Relaxed surfaces of Ga3Ni4Sn2 (I4/mmm)

Miller indices refer to the conventional cell with roughly a = 3.0 Å, c = 26.6 Å. A slab's termination, or an adsorbate's site, needn't be the most stable one. Unless it was free, the lattice is the bulk crystal's, which may come from another functional.

A (001) slab (Ga3Ni4Sn2), relaxed in PBEsol:
9
Lattice="2.9752 0 0 0 2.9752 0 0 0 25.9801" pbc="T T F"
Sn 0 0 7.148
Ni 1.488 1.488 9.004
Ga 0 0 10.234
Ni 1.488 1.488 11.667
Ga 0 0 12.99
Ni 1.488 1.488 14.313
Ga 0 0 15.746
Ni 1.488 1.488 16.976
Sn 0 0 18.832
